Relaxed structures: Pnma BaBr2(100) on Pca21 ZrO2(100)

1 cell of BaBr2(100) on 2 of ZrO2(100), with [010] along [010]; the film is strained by +2.5% and +2.5% in the plane and −2.4% along its normal. The learned potential PET-MAD placed the film on the substrate, for up to three pairs of terminations. DFT then relaxed up to 6 Å on each side of the interface, with the rest of the substrate held and the rest of the film rigid, and the same atoms of each slab alone.

The interface (10 Ba, 20 Br, 56 O and 28 Zr atoms), relaxed in r2SCAN+rVV10:
114
Lattice="5.0641 0 0 0 10.1708 0 0 0 51.84" pbc="T T F"
O 0.026 3.837 6.565
O 0.026 8.922 6.565
O 2.509 1.144 6.747
O 2.509 6.23 6.747
Zr 1.216 2.555 7.514
Zr 1.216 7.64 7.514
Zr 3.831 5.036 7.67
Zr 3.831 10.122 7.67
O 2.74 3.485 8.369
O 2.74 8.57 8.369
O 0.097 1.267 8.626
O 0.097 6.352 8.626
O 0.111 3.8 9.163
O 0.111 8.885 9.163
O 2.765 0.863 9.492
O 2.765 5.948 9.492
Zr 3.851 2.543 10.111
Zr 3.851 7.628 10.111
Zr 1.19 5.065 10.399
Zr 1.19 10.15 10.399
O 2.205 3.311 10.994
O 2.205 8.397 10.994
O 4.886 1.264 11.412
O 4.886 6.349 11.412
O 4.88 3.803 11.734
O 4.88 8.888 11.734
O 2.175 0.709 12.205
O 2.175 5.795 12.205
Zr 1.179 2.551 12.741
Zr 1.179 7.636 12.741
Zr 3.885 0.008 13.065
Zr 3.885 5.094 13.065
O 2.889 3.252 13.601
O 2.889 8.337 13.601
O 0.195 1.271 14.129
O 0.195 6.357 14.129
O 0.195 3.814 14.313
O 0.195 8.9 14.313
O 2.889 0.709 14.841
O 2.889 5.795 14.841
Zr 3.885 2.551 15.377
Zr 3.885 7.636 15.377
Zr 1.179 0.008 15.701
Zr 1.179 5.094 15.701
O 2.175 3.252 16.237
O 2.175 8.337 16.237
O 4.869 1.271 16.765
O 4.869 6.357 16.765
O 4.869 3.814 16.949
O 4.869 8.9 16.949
O 2.175 0.709 17.477
O 2.175 5.795 17.477
Zr 1.179 2.551 18.013
Zr 1.179 7.636 18.013
Zr 3.885 0.008 18.337
Zr 3.885 5.094 18.337
O 2.889 3.252 18.873
O 2.889 8.337 18.873
O 0.19 1.266 19.352
O 0.19 6.344 19.358
O 0.204 8.887 19.638
O 0.159 3.818 19.658
O 2.868 0.761 20.079
O 2.866 5.832 20.127
Zr 3.834 2.549 20.679
Zr 3.927 7.595 20.666
Zr 1.199 0.031 20.95
Zr 1.202 5.051 20.989
O 2.173 3.303 21.54
O 2.392 8.523 21.625
O 4.897 1.271 21.898
O 4.975 6.333 21.958
O 5.016 8.876 22.334
O 4.893 3.841 22.456
O 2.225 0.889 22.694
O 2.325 5.925 22.802
Zr 1.297 7.596 23.346
Zr 1.114 2.445 23.396
Zr 3.778 10.073 23.437
Zr 3.877 5.113 23.724
O 2.662 3.437 24.214
O 2.539 8.762 24.417
O 5.008 0.998 24.47
O 5.005 6.724 24.54
Br 0.175 3.771 25.749
Br 2.64 5.923 26.369
Ba 0.083 7.622 27.114
Ba 2.731 2.677 27.158
Br 0.166 0.641 27.865
Br 0.114 4.851 29.093
Br 2.654 8.299 29.353
Br 2.66 2.197 30.353
Ba 0.125 0.316 31.207
Ba 2.656 5.4 31.161
Br 0.125 7.314 32.008
Br 0.125 3.241 32.982
Br 2.655 9.975 33.403
Br 2.654 5.897 34.383
Ba 2.655 2.725 35.184
Ba 0.123 7.809 35.229
Br 0.122 0.81 36.028
Br 0.121 4.885 37.009
Br 2.657 8.322 37.428
Br 2.657 2.228 38.403
Ba 2.656 5.4 39.207
Ba 0.125 0.316 39.252
Br 0.126 7.32 40.139
Br 0.126 3.225 40.934
Br 2.655 9.947 41.435
Br 2.654 5.737 42.551
Ba 2.658 2.578 43.031
Ba 0.137 8.048 43.443
Br 0.129 1.232 44.388
Br 2.671 8.244 45.279

The strained slab of Pnma BaBr2(100) alone (10 Ba and 20 Br atoms), relaxed in r2SCAN+rVV10:
30
Lattice="5.0641 0 0 0 10.1708 0 0 0 33.6" pbc="T T F"
Br 0.11 3.354 6.773
Br 2.651 6.313 7.679
Ba 2.641 3.024 8.577
Ba 0.119 7.653 8.994
Br 0.12 0.664 9.411
Br 0.123 4.846 10.587
Br 2.653 8.342 11.085
Br 2.654 2.238 11.853
Ba 2.654 5.408 12.741
Ba 0.122 0.325 12.787
Br 0.122 7.322 13.588
Br 0.123 3.25 14.562
Br 2.652 9.983 14.983
Br 2.652 5.905 15.964
Ba 2.653 2.733 16.764
Ba 0.121 7.817 16.809
Br 0.12 0.819 17.608
Br 0.119 4.894 18.589
Br 2.655 8.331 19.009
Br 2.654 2.236 19.983
Ba 0.122 0.325 20.832
Ba 2.654 5.408 20.787
Br 0.123 7.328 21.719
Br 0.124 3.233 22.514
Br 2.652 9.955 23.016
Br 2.651 5.745 24.132
Ba 2.655 2.587 24.611
Ba 0.135 8.056 25.023
Br 0.126 1.24 25.968
Br 2.668 8.252 26.859

The interface (10 Ba, 20 Br, 56 O and 28 Zr atoms), relaxed in r2SCAN+rVV10:
114
Lattice="5.0641 0 0 0 10.1708 0 0 0 51.84" pbc="T T F"
O 0.026 3.837 6.715
O 0.026 8.922 6.715
O 2.509 1.144 6.897
O 2.509 6.23 6.897
Zr 1.216 2.555 7.665
Zr 1.216 7.64 7.665
Zr 3.831 5.036 7.821
Zr 3.831 10.122 7.821
O 2.74 3.485 8.52
O 2.74 8.57 8.52
O 0.097 1.267 8.776
O 0.097 6.352 8.776
O 0.111 3.8 9.313
O 0.111 8.885 9.313
O 2.765 0.863 9.642
O 2.765 5.948 9.642
Zr 3.851 2.543 10.261
Zr 3.851 7.628 10.261
Zr 1.19 5.065 10.549
Zr 1.19 10.15 10.549
O 2.205 3.311 11.144
O 2.205 8.397 11.144
O 4.886 1.264 11.563
O 4.886 6.349 11.563
O 4.88 3.803 11.884
O 4.88 8.888 11.884
O 2.175 0.709 12.355
O 2.175 5.795 12.355
Zr 1.179 2.551 12.891
Zr 1.179 7.636 12.891
Zr 3.885 0.008 13.216
Zr 3.885 5.094 13.216
O 2.889 3.252 13.752
O 2.889 8.337 13.752
O 0.195 1.271 14.279
O 0.195 6.357 14.279
O 0.195 3.814 14.464
O 0.195 8.9 14.464
O 2.889 0.709 14.991
O 2.889 5.795 14.991
Zr 3.885 2.551 15.527
Zr 3.885 7.636 15.527
Zr 1.179 0.008 15.851
Zr 1.179 5.094 15.851
O 2.175 3.252 16.388
O 2.175 8.337 16.388
O 4.869 1.271 16.915
O 4.869 6.357 16.915
O 4.869 3.814 17.099
O 4.869 8.9 17.099
O 2.175 0.709 17.627
O 2.175 5.795 17.627
Zr 1.179 2.551 18.163
Zr 1.179 7.636 18.163
Zr 3.885 0.008 18.487
Zr 3.885 5.094 18.487
O 2.889 3.252 19.023
O 2.889 8.337 19.023
O 0.181 1.271 19.515
O 0.187 6.349 19.49
O 0.172 3.817 19.819
O 0.17 8.907 19.812
O 2.87 5.838 20.239
O 2.859 0.765 20.258
Zr 3.867 2.529 20.833
Zr 3.873 7.607 20.826
Zr 1.197 0.013 21.124
Zr 1.22 5.088 21.114
O 2.226 3.334 21.703
O 2.24 8.455 21.663
O 5.017 6.383 22.038
O 4.942 1.278 22.109
O 4.905 3.855 22.614
O 4.901 8.935 22.583
O 2.303 0.88 22.946
O 2.429 6.007 22.877
Zr 1.213 2.507 23.506
Zr 1.233 7.592 23.451
Zr 3.87 0.007 23.817
Zr 3.873 5.084 23.857
O 2.483 8.763 24.419
O 2.486 3.642 24.476
O 0.185 6.358 24.616
O 4.933 1.539 24.755
Br 4.698 8.984 26.25
Br 4.142 4.911 26.798
Ba 4.709 1.862 27.452
Ba 1.815 7.06 27.497
Br 2.132 0.151 28.372
Br 1.759 4.188 29.377
Br 4.43 7.598 29.749
Br 4.454 1.536 30.759
Ba 4.419 4.721 31.553
Ba 1.887 9.808 31.599
Br 1.887 6.635 32.4
Br 1.888 2.562 33.374
Br 4.418 9.296 33.794
Br 4.417 5.218 34.775
Ba 4.418 2.046 35.575
Ba 1.886 7.13 35.621
Br 1.885 0.131 36.42
Br 1.884 4.206 37.4
Br 4.42 7.643 37.82
Br 4.42 1.549 38.795
Ba 4.419 4.721 39.598
Ba 1.887 9.808 39.644
Br 1.888 6.648 40.396
Br 1.885 2.513 41.44
Br 4.418 9.249 41.968
Br 4.427 5.34 42.81
Ba 1.893 7.124 43.555
Ba 4.408 2.104 43.84
Br 1.876 10.165 44.787
Br 1.87 3.996 45.113

The strained slab of Pnma BaBr2(100) alone (10 Ba and 20 Br atoms), relaxed in r2SCAN+rVV10:
30
Lattice="5.0641 0 0 0 10.1708 0 0 0 33.6" pbc="T T F"
Br 4.45 9.074 7.285
Br 4.437 5.074 7.586
Ba 1.913 7.193 8.555
Ba 4.444 2.032 8.844
Br 1.911 0.246 9.593
Br 1.91 4.159 10.43
Br 4.438 7.589 10.95
Br 4.441 1.562 12.004
Ba 4.44 4.723 12.755
Ba 1.908 9.81 12.801
Br 1.908 6.637 13.602
Br 1.909 2.565 14.576
Br 4.438 9.298 14.997
Br 4.438 5.22 15.978
Ba 4.439 2.048 16.778
Ba 1.907 7.132 16.823
Br 1.906 0.134 17.622
Br 1.905 4.208 18.603
Br 4.441 7.646 19.023
Br 4.44 1.551 19.998
Ba 4.44 4.723 20.801
Ba 1.908 9.81 20.847
Br 1.908 6.65 21.599
Br 1.905 2.516 22.642
Br 4.438 9.252 23.17
Br 4.447 5.342 24.012
Ba 1.914 7.126 24.758
Ba 4.429 2.107 25.042
Br 1.897 10.167 25.989
Br 1.891 3.998 26.315
